Relaxed crystal structures

HfTi3C2 (P-3m1), relaxed in r2SCAN:
{"group": "P-3m1", "cell": {"a": 6.227, "c": 5.04}, "sites": [["Hf", "2d", "1/3", "2/3", 0.2615], ["Ti", "6i", 0.1668, 0.8332, 0.774], ["C", "1a", 0, 0, 0], ["C", "3e", 0.5, 0, 0]]}
